Relaxed structures: amorphous Y0.7Al0.3O0.91N0.39 on 4H-SiC

The learned potential PET-MAD made the insulator by melting and quenching. DFT then relaxed each cell, the stacks only partly.

A periodic stack with two interfaces, and hydrogen caps where the channel is cut (Al13C120H24N20O48Si120Y31), relaxed in r2SCAN:
376
Lattice="9.2284 5.328 0 -9.2284 5.328 0 0 0 45.9757" pbc="T T T"
Si -9.166 5.316 0.008
Si -3.116 5.26 0.02
Si -1.55 2.647 0.335
Si -4.587 7.987 0.301
C 0.001 7.05 0.549
C 3.059 7.048 0.55
C 0.02 1.768 0.623
C -4.618 4.378 0.646
C 1.547 4.387 0.619
C 4.645 4.45 0.568
C -6.14 7.073 0.605
C -3.07 7.058 0.628
C 1.569 9.738 0.611
C -1.491 9.757 0.62
C -1.551 4.431 0.657
C 6.133 7.101 0.671
Si 0.005 1.777 2.546
Si -4.62 4.421 2.513
Si -1.541 4.444 2.547
Si 1.541 4.44 2.486
Si 4.619 4.448 2.505
Si -6.153 7.101 2.533
Si -3.071 7.095 2.536
Si 0.01 7.095 2.45
Si 3.063 7.092 2.454
Si 1.543 9.748 2.49
Si -1.522 9.761 2.492
Si 6.143 7.105 2.55
C -1.538 0.888 3.142
C 1.538 0.888 3.142
C -6.152 3.552 3.142
C -3.076 3.552 3.142
C 0 3.552 3.142
C 3.076 3.552 3.142
C 6.152 3.552 3.142
C -4.614 6.216 3.142
C -1.538 6.216 3.142
C 1.538 6.216 3.142
C 4.614 6.216 3.142
C 0 8.88 3.142
Si -1.538 0.888 5.036
Si 1.538 0.888 5.036
Si -6.152 3.552 5.036
Si -3.076 3.552 5.036
Si 0 3.552 5.036
Si 3.076 3.552 5.036
Si 6.152 3.552 5.036
Si -4.614 6.216 5.036
Si -1.538 6.216 5.036
Si 1.538 6.216 5.036
Si 4.614 6.216 5.036
Si 0 8.88 5.036
C -3.076 1.776 5.666
C 0 1.776 5.666
C 3.076 1.776 5.666
C -7.69 4.44 5.666
C -4.614 4.44 5.666
C -1.538 4.44 5.666
C 1.538 4.44 5.666
C 4.614 4.44 5.666
C 7.69 4.44 5.666
C -3.076 7.104 5.666
C 0 7.104 5.666
C 3.076 7.104 5.666
Si -3.076 1.776 7.554
Si 0 1.776 7.554
Si 3.076 1.776 7.554
Si -7.69 4.44 7.554
Si -4.614 4.44 7.554
Si -1.538 4.44 7.554
Si 1.538 4.44 7.554
Si 4.614 4.44 7.554
Si 7.69 4.44 7.554
Si -3.076 7.104 7.554
Si 0 7.104 7.554
Si 3.076 7.104 7.554
C 0 0 8.178
C -4.614 2.664 8.178
C -1.538 2.664 8.178
C 1.538 2.664 8.178
C 4.614 2.664 8.178
C -6.152 5.328 8.178
C -3.076 5.328 8.178
C 0 5.328 8.178
C 3.076 5.328 8.178
C 6.152 5.328 8.178
C -1.538 7.992 8.178
C 1.538 7.992 8.178
Si 0 0 10.071
Si -4.614 2.664 10.071
Si -1.538 2.664 10.071
Si 1.538 2.664 10.071
Si 4.614 2.664 10.071
Si -6.152 5.328 10.071
Si -3.076 5.328 10.071
Si 0 5.328 10.071
Si 3.076 5.328 10.071
Si 6.152 5.328 10.071
Si -1.538 7.992 10.071
Si 1.538 7.992 10.071
C -3.076 1.776 10.702
C 0 1.776 10.702
C 3.076 1.776 10.702
C -7.69 4.44 10.702
C -4.614 4.44 10.702
C -1.538 4.44 10.702
C 1.538 4.44 10.702
C 4.614 4.44 10.702
C 7.69 4.44 10.702
C -3.076 7.104 10.702
C 0 7.104 10.702
C 3.076 7.104 10.702
H -3.076 1.776 11.772
H 0 1.776 11.772
H 3.076 1.776 11.772
H -7.69 4.44 11.772
H -4.614 4.44 11.772
H -1.538 4.44 11.772
H 1.538 4.44 11.772
H 4.614 4.44 11.772
H 7.69 4.44 11.772
H -3.076 7.104 11.772
H 0 7.104 11.772
H 3.076 7.104 11.772
H -3.076 1.776 15.632
H 0 1.776 15.632
H 3.076 1.776 15.632
H -7.69 4.44 15.632
H -4.614 4.44 15.632
H -1.538 4.44 15.632
H 1.538 4.44 15.632
H 4.614 4.44 15.632
H 7.69 4.44 15.632
H -3.076 7.104 15.632
H 0 7.104 15.632
H 3.076 7.104 15.632
C -3.076 1.776 16.702
C 0 1.776 16.702
C 3.076 1.776 16.702
C -7.69 4.44 16.702
C -4.614 4.44 16.702
C -1.538 4.44 16.702
C 1.538 4.44 16.702
C 4.614 4.44 16.702
C 7.69 4.44 16.702
C -3.076 7.104 16.702
C 0 7.104 16.702
C 3.076 7.104 16.702
Si 0 0 17.333
Si -4.614 2.664 17.333
Si -1.538 2.664 17.333
Si 1.538 2.664 17.333
Si 4.614 2.664 17.333
Si -6.152 5.328 17.333
Si -3.076 5.328 17.333
Si 0 5.328 17.333
Si 3.076 5.328 17.333
Si 6.152 5.328 17.333
Si -1.538 7.992 17.333
Si 1.538 7.992 17.333
C 0 0 19.227
C -4.614 2.664 19.227
C -1.538 2.664 19.227
C 1.538 2.664 19.227
C 4.614 2.664 19.227
C -6.152 5.328 19.227
C -3.076 5.328 19.227
C 0 5.328 19.227
C 3.076 5.328 19.227
C 6.152 5.328 19.227
C -1.538 7.992 19.227
C 1.538 7.992 19.227
Si -3.076 1.776 19.85
Si 0 1.776 19.85
Si 3.076 1.776 19.85
Si -7.69 4.44 19.85
Si -4.614 4.44 19.85
Si -1.538 4.44 19.85
Si 1.538 4.44 19.85
Si 4.614 4.44 19.85
Si 7.69 4.44 19.85
Si -3.076 7.104 19.85
Si 0 7.104 19.85
Si 3.076 7.104 19.85
C -3.076 1.776 21.738
C 0 1.776 21.738
C 3.076 1.776 21.738
C -7.69 4.44 21.738
C -4.614 4.44 21.738
C -1.538 4.44 21.738
C 1.538 4.44 21.738
C 4.614 4.44 21.738
C 7.69 4.44 21.738
C -3.076 7.104 21.738
C 0 7.104 21.738
C 3.076 7.104 21.738
Si -1.538 0.888 22.369
Si 1.538 0.888 22.369
Si -6.152 3.552 22.369
Si -3.076 3.552 22.369
Si 0 3.552 22.369
Si 3.076 3.552 22.369
Si 6.152 3.552 22.369
Si -4.614 6.216 22.369
Si -1.538 6.216 22.369
Si 1.538 6.216 22.369
Si 4.614 6.216 22.369
Si 0 8.88 22.369
C -1.538 0.888 24.262
C 1.538 0.888 24.262
C -6.152 3.552 24.262
C -3.076 3.552 24.262
C 0 3.552 24.262
C 3.076 3.552 24.262
C 6.152 3.552 24.262
C -4.614 6.216 24.262
C -1.538 6.216 24.262
C 1.538 6.216 24.262
C 4.614 6.216 24.262
C 0 8.88 24.262
Si -0.013 7.101 24.842
Si 3.079 7.105 24.835
Si -3.062 1.774 24.874
Si 0.005 1.78 24.905
Si -1.539 4.442 24.897
Si 1.548 4.426 24.916
Si 4.604 4.436 24.932
Si 7.673 4.443 24.912
Si -7.692 4.455 24.853
Si -4.611 4.461 24.888
Si -3.086 7.109 24.928
Si 3.079 1.783 24.952
C -3.049 1.787 26.738
C -0.027 7.127 26.745
C 3.082 7.155 26.745
C 0.016 1.783 26.774
C 1.563 4.448 26.779
C 7.647 4.447 26.814
C -7.715 4.476 26.797
C -4.625 4.492 26.76
C -1.54 4.47 26.766
C 4.579 4.473 26.843
C -3.097 7.124 26.836
C 3.071 1.79 26.884
Si 1.511 8.014 27
Si -4.552 2.72 27.278
Si -1.505 2.688 27.348
Si 0.039 5.34 27.393
Si 9.168 5.356 27.415
Si -1.565 7.991 27.438
Si 4.598 2.706 27.547
Si -6.163 5.336 27.465
Si -3.071 5.341 27.461
Si 3.035 5.394 27.467
Si 6.102 5.375 27.453
Si 1.526 2.69 27.58
O -4.435 2.754 28.869
O -1.393 2.756 28.989
O 9.113 5.269 29.039
N 0.142 5.398 29.034
O -6.281 5.192 29.133
O -3.144 5.299 29.102
O 6.044 5.434 29.102
O 3.054 5.761 29.055
O -1.513 7.92 29.087
O 4.61 2.739 29.202
N 1.388 2.7 29.279
Al -0.046 3.777 29.804
Y 3.09 8.079 30.149
Y 7.461 4.374 30.311
Y -4.648 6.108 30.443
Y -2.967 3.028 30.501
Y 1.157 0.876 30.59
Y -0.535 6.57 30.619
Y 4.1 4.793 30.709
O 1.05 8.111 30.825
N -1.13 4.388 31.287
O -4.622 4.1 31.372
O 4.351 6.861 31.355
O 8.739 5.112 31.88
O 5.963 4.275 31.963
O 0.729 2.438 32.184
N -6.861 5.489 32.478
O -4.124 6.824 32.492
O -2.298 2.239 32.613
Al -0.781 3.199 32.62
O 2.907 4.532 32.626
Y 0.995 8.978 32.83
N -0.397 7.032 33.173
Y 4.628 7.912 33.338
Y -2.359 5.763 33.445
Al 1.532 1.574 33.543
Y 7.279 5.591 33.498
Al -5.331 5.815 33.536
Y 4.461 3.537 33.755
Y 1.285 5.555 33.843
O -0.676 4.258 34.047
O 2.465 7.557 34.006
O 5.15 5.86 34.088
N -4.129 4.637 34.347
N 3.109 1.876 34.517
N 0.055 1.581 34.728
O -0.155 9.446 34.829
Al -0.721 7.748 34.873
O -2.461 7.551 35.126
Al -0.28 3.288 35.494
O 1.327 4.121 35.769
Al 5.244 5.909 35.842
Al 8.786 5.557 35.935
O 0.342 6.942 36.023
O 4.261 4.42 36.152
N 6.958 5.459 36.185
Y 2.387 7.888 36.217
O 4.629 7.5 36.331
Y 2.33 1.461 36.626
O -1.687 3.514 36.572
Y -3.837 4.452 36.56
O -6.209 4.656 36.66
Al 2.634 4.465 36.941
Y -3.071 8.41 37.09
N 0.243 0.889 37.511
O 2.473 6.044 37.639
O -3.974 6.458 37.736
Y -1.857 1.747 37.894
O 2.622 3.129 38.033
Y 0.203 6.732 38.335
Al -6.376 4.41 38.412
N -1.396 8.433 38.556
N 1.714 8.401 38.677
O -4.729 3.868 38.823
O 5.697 6.234 39.101
O 0.047 4.636 39.153
O -6.77 5.934 39.209
Y 3.706 7.08 39.265
Y 0.187 10.112 39.335
Y 1.052 2.699 39.566
Y -4.576 5.86 39.91
N -0.896 1.484 40.182
Al 6.617 6.26 40.599
Y -2.003 8.139 40.632
Al -0.305 4.949 40.865
N -0.228 6.782 41.17
O 3.263 6.814 41.317
O -3.538 6.957 41.338
O 6.462 4.73 41.471
N -1.957 4.437 41.646
O -5.758 4.858 41.632
N 0.951 3.601 41.689
O 0.475 9.806 41.68
O -3.245 2.048 41.827
Y 1.521 7.843 42.063
Y -1.093 2.665 42.348
Y -4.123 4.024 42.733
Y -7.316 5.894 42.857
Y 4.655 5.911 42.95
Y -1.578 6.124 43.124
Y -1.348 9.836 43.246
Al 1.474 4.176 43.429
N 2.965 5.035 44.125
N -0.078 4.854 44.212
N -1.71 8.006 44.234
O 1.494 8.049 44.22
O 1.607 2.527 44.276
O -5.977 5.29 44.349
N 6.385 5.651 44.287
O 4.599 7.88 44.29
O 0.24 0.171 44.36
O -3.132 5.164 44.376
Si 3.038 5.256 45.806
Si 1.527 7.958 45.834
Si 1.562 2.643 45.93
Si 0.01 5.228 45.873
Si 6.239 5.357 45.913
Si 4.582 7.94 45.922
Si -1.533 7.977 45.891
Si -6.11 5.265 45.96

A periodic stack with two interfaces, and hydrogen caps where the channel is cut (Al13C120H24N20O48Si120Y31), relaxed in r2SCAN:
376
Lattice="9.2284 5.328 0 -9.2284 5.328 0 0 0 46.4897" pbc="T T T"
Si -0.051 0.046 0.025
Si 6.173 5.315 0.022
Si 1.589 7.879 -0.001
Si 1.544 2.635 0.099
Si 0.037 5.31 0.161
C -3.059 1.78 0.581
C -4.625 4.426 0.554
C -1.542 4.44 0.642
C 4.641 4.396 0.607
C 3.13 7.042 0.567
C -6.141 7.06 0.608
C -3.005 7.089 0.603
C 0.035 7.09 0.649
C 1.502 9.708 0.579
C -1.532 9.758 0.639
C 0.002 1.793 0.66
C 1.583 4.41 0.669
Si -3.073 1.78 2.487
Si -0.005 1.781 2.531
Si -4.616 4.436 2.485
Si -1.546 4.438 2.522
Si 1.554 4.436 2.539
Si 4.617 4.434 2.498
Si -6.15 7.094 2.514
Si -3.057 7.105 2.497
Si 0.002 7.108 2.527
Si 3.09 7.087 2.486
Si -1.54 9.761 2.513
Si 1.529 9.753 2.501
C -1.538 0.888 3.142
C 1.538 0.888 3.142
C -6.152 3.552 3.142
C -3.076 3.552 3.142
C 0 3.552 3.142
C 3.076 3.552 3.142
C 6.152 3.552 3.142
C -4.614 6.216 3.142
C -1.538 6.216 3.142
C 1.538 6.216 3.142
C 4.614 6.216 3.142
C 0 8.88 3.142
Si -1.538 0.888 5.036
Si 1.538 0.888 5.036
Si -6.152 3.552 5.036
Si -3.076 3.552 5.036
Si 0 3.552 5.036
Si 3.076 3.552 5.036
Si 6.152 3.552 5.036
Si -4.614 6.216 5.036
Si -1.538 6.216 5.036
Si 1.538 6.216 5.036
Si 4.614 6.216 5.036
Si 0 8.88 5.036
C -3.076 1.776 5.666
C 0 1.776 5.666
C 3.076 1.776 5.666
C -7.69 4.44 5.666
C -4.614 4.44 5.666
C -1.538 4.44 5.666
C 1.538 4.44 5.666
C 4.614 4.44 5.666
C 7.69 4.44 5.666
C -3.076 7.104 5.666
C 0 7.104 5.666
C 3.076 7.104 5.666
Si -3.076 1.776 7.554
Si 0 1.776 7.554
Si 3.076 1.776 7.554
Si -7.69 4.44 7.554
Si -4.614 4.44 7.554
Si -1.538 4.44 7.554
Si 1.538 4.44 7.554
Si 4.614 4.44 7.554
Si 7.69 4.44 7.554
Si -3.076 7.104 7.554
Si 0 7.104 7.554
Si 3.076 7.104 7.554
C 0 0 8.178
C -4.614 2.664 8.178
C -1.538 2.664 8.178
C 1.538 2.664 8.178
C 4.614 2.664 8.178
C -6.152 5.328 8.178
C -3.076 5.328 8.178
C 0 5.328 8.178
C 3.076 5.328 8.178
C 6.152 5.328 8.178
C -1.538 7.992 8.178
C 1.538 7.992 8.178
Si 0 0 10.071
Si -4.614 2.664 10.071
Si -1.538 2.664 10.071
Si 1.538 2.664 10.071
Si 4.614 2.664 10.071
Si -6.152 5.328 10.071
Si -3.076 5.328 10.071
Si 0 5.328 10.071
Si 3.076 5.328 10.071
Si 6.152 5.328 10.071
Si -1.538 7.992 10.071
Si 1.538 7.992 10.071
C -3.076 1.776 10.702
C 0 1.776 10.702
C 3.076 1.776 10.702
C -7.69 4.44 10.702
C -4.614 4.44 10.702
C -1.538 4.44 10.702
C 1.538 4.44 10.702
C 4.614 4.44 10.702
C 7.69 4.44 10.702
C -3.076 7.104 10.702
C 0 7.104 10.702
C 3.076 7.104 10.702
H -3.076 1.776 11.772
H 0 1.776 11.772
H 3.076 1.776 11.772
H -7.69 4.44 11.772
H -4.614 4.44 11.772
H -1.538 4.44 11.772
H 1.538 4.44 11.772
H 4.614 4.44 11.772
H 7.69 4.44 11.772
H -3.076 7.104 11.772
H 0 7.104 11.772
H 3.076 7.104 11.772
H -3.076 1.776 15.632
H 0 1.776 15.632
H 3.076 1.776 15.632
H -7.69 4.44 15.632
H -4.614 4.44 15.632
H -1.538 4.44 15.632
H 1.538 4.44 15.632
H 4.614 4.44 15.632
H 7.69 4.44 15.632
H -3.076 7.104 15.632
H 0 7.104 15.632
H 3.076 7.104 15.632
C -3.076 1.776 16.702
C 0 1.776 16.702
C 3.076 1.776 16.702
C -7.69 4.44 16.702
C -4.614 4.44 16.702
C -1.538 4.44 16.702
C 1.538 4.44 16.702
C 4.614 4.44 16.702
C 7.69 4.44 16.702
C -3.076 7.104 16.702
C 0 7.104 16.702
C 3.076 7.104 16.702
Si 0 0 17.333
Si -4.614 2.664 17.333
Si -1.538 2.664 17.333
Si 1.538 2.664 17.333
Si 4.614 2.664 17.333
Si -6.152 5.328 17.333
Si -3.076 5.328 17.333
Si 0 5.328 17.333
Si 3.076 5.328 17.333
Si 6.152 5.328 17.333
Si -1.538 7.992 17.333
Si 1.538 7.992 17.333
C 0 0 19.227
C -4.614 2.664 19.227
C -1.538 2.664 19.227
C 1.538 2.664 19.227
C 4.614 2.664 19.227
C -6.152 5.328 19.227
C -3.076 5.328 19.227
C 0 5.328 19.227
C 3.076 5.328 19.227
C 6.152 5.328 19.227
C -1.538 7.992 19.227
C 1.538 7.992 19.227
Si -3.076 1.776 19.85
Si 0 1.776 19.85
Si 3.076 1.776 19.85
Si -7.69 4.44 19.85
Si -4.614 4.44 19.85
Si -1.538 4.44 19.85
Si 1.538 4.44 19.85
Si 4.614 4.44 19.85
Si 7.69 4.44 19.85
Si -3.076 7.104 19.85
Si 0 7.104 19.85
Si 3.076 7.104 19.85
C -3.076 1.776 21.738
C 0 1.776 21.738
C 3.076 1.776 21.738
C -7.69 4.44 21.738
C -4.614 4.44 21.738
C -1.538 4.44 21.738
C 1.538 4.44 21.738
C 4.614 4.44 21.738
C 7.69 4.44 21.738
C -3.076 7.104 21.738
C 0 7.104 21.738
C 3.076 7.104 21.738
Si -1.538 0.888 22.369
Si 1.538 0.888 22.369
Si -6.152 3.552 22.369
Si -3.076 3.552 22.369
Si 0 3.552 22.369
Si 3.076 3.552 22.369
Si 6.152 3.552 22.369
Si -4.614 6.216 22.369
Si -1.538 6.216 22.369
Si 1.538 6.216 22.369
Si 4.614 6.216 22.369
Si 0 8.88 22.369
C -1.538 0.888 24.262
C 1.538 0.888 24.262
C -6.152 3.552 24.262
C -3.076 3.552 24.262
C 0 3.552 24.262
C 3.076 3.552 24.262
C 6.152 3.552 24.262
C -4.614 6.216 24.262
C -1.538 6.216 24.262
C 1.538 6.216 24.262
C 4.614 6.216 24.262
C 0 8.88 24.262
Si 0.015 1.777 24.833
Si -1.544 4.46 24.844
Si -4.641 4.446 24.949
Si 4.602 4.432 24.911
Si 1.544 4.455 24.928
Si -6.153 7.099 24.931
Si -3.08 7.105 24.913
Si 0.005 7.109 24.886
Si 3.086 7.105 24.919
Si 6.146 7.1 24.859
Si -1.541 9.764 24.873
Si 1.524 9.767 24.944
C 0.011 1.821 26.732
C -1.577 4.491 26.749
C 7.661 4.473 26.728
C -0.004 7.132 26.741
C 3.042 1.773 26.829
C 4.567 4.426 26.794
C -4.676 4.455 26.849
C -3.074 7.123 26.792
C 3.125 7.104 26.792
C 6.163 7.096 26.838
C 1.508 4.488 26.85
C 1.458 9.785 26.868
Si -1.532 2.719 26.967
Si -0.105 0.083 27.415
Si 1.535 2.706 27.425
Si 6.112 5.25 27.39
Si -0.066 5.405 27.41
Si 1.569 7.947 27.433
Si -4.629 7.964 27.441
Si -1.523 8.043 27.361
Si -4.595 2.692 27.521
Si -3.143 5.35 27.49
Si 3.078 5.354 27.537
Si -6.255 5.34 27.614
O -0.366 0.378 29.043
O 6.09 5.198 29.013
O -0.29 5.49 29.028
O -1.362 8.209 28.984
O 1.389 2.735 29.06
N -3.102 5.301 29.149
N 1.705 7.78 29.101
O -4.616 7.92 29.062
N -6.461 5.337 29.325
N 3.087 5.374 29.297
N 4.805 7.876 29.256
Al 3.201 7.172 29.865
Y -2.287 1.664 29.958
Y 0.477 9.172 30.035
Y 1.199 4.52 30.251
Y -4.659 4.557 30.386
Y -1.878 6.613 30.372
Y 4.62 4.109 30.467
Y 1.919 1.418 30.844
O -0.967 3.118 31.093
O 6.069 5.716 31.626
O -0.459 7.924 31.585
O 3.282 7.875 31.736
N 2.493 3.528 31.791
O -3.372 8.077 31.859
O -8.517 5.11 32.016
O -3.004 5.394 32.113
O -5.674 5.785 32.212
Y -1.576 9.522 32.397
Al -4.141 6.656 32.643
Y -1.483 3.971 32.97
Y 4.679 6.655 33.018
Y -6.999 4.132 33.236
O 0.127 5.552 33.636
O -2.959 2.506 33.771
Y 1.773 4.04 33.812
O -0.051 2.747 34.271
O -4.212 7.115 34.329
N 7.327 4.556 34.529
N 3.72 5.199 34.498
Y 5.327 3.8 35.046
Al 0.21 6.662 35.035
Y -1.618 1.51 35.147
N 0.905 8.451 35.127
O -5.842 4.562 35.216
Al -0.856 8.916 35.703
O -1.302 7.165 35.937
Y -4.231 5.763 35.975
O 1.041 5.58 36.224
O -2.676 4.393 36.359
Y 3.23 6.099 36.549
O 5.669 6.341 36.501
Y 2.136 9.301 36.831
O -1.177 2.453 37.12
O 8.237 4.855 37.126
O -5.718 7.144 37.109
O 5.648 3.638 37.35
Y -0.734 4.677 37.309
Al 6.448 5.213 37.647
Y -3.391 2.927 37.879
O 3.425 7.923 37.899
Al 4.081 3.21 38.107
N 3.311 4.83 38.331
O -4.602 4.988 38.421
Y -0.125 1.248 38.463
Al -5.897 6.179 38.623
O 0.625 3.517 38.81
N -7.41 5.186 38.911
Al 1.734 4.867 39.222
N 6.339 6.24 39.173
O -2.01 4.438 39.304
O 0.6 6.225 39.495
N -5.227 7.531 39.721
O 8.576 5.059 40.223
Y -3.409 5.922 40.224
Y 3.26 8.724 40.346
Y 4.456 5.286 40.448
Y -0.379 7.943 40.446
Al -8.181 5.298 40.65
Y -0.441 3.755 40.811
Al 7.167 6 40.809
O 1.143 1.716 40.926
O 2.292 4.346 40.873
Al 2.696 2.606 40.99
O -4.71 4.799 41.507
O 3.538 6.928 41.48
O -1.697 2.226 41.578
N 1.342 9.063 41.597
N -1.965 7.003 41.652
N 6.06 5.174 41.969
O 3.32 2.405 42.602
O 0.228 4.579 42.712
Y 2.207 6.24 43.206
Y -2.97 1.759 43.538
Y 6.225 3.624 43.522
Y -4.883 5.799 43.545
Y -1.381 6.088 43.651
Y 0.857 9.433 43.867
Al 3.142 3.243 44.16
Al 0.101 3.605 44.213
N 3.113 5.015 44.634
O -4.572 2.64 44.729
N -1.418 2.828 44.71
N -1.247 8.061 44.657
O -6.432 5.173 44.806
O -3.1 5.373 44.787
O 1.672 7.703 44.807
N -4.574 7.793 44.771
O -0.127 0.214 44.903
O 1.542 2.73 44.858
O 6.2 5.326 44.869
O 0.147 5.237 45.011
Si -1.521 2.685 46.414
Si 3.124 5.248 46.381
Si -1.45 8.009 46.391
Si 4.634 7.969 46.368
Si -6.211 5.274 46.472
Si -3.067 5.323 46.473
Si -4.546 7.927 46.479
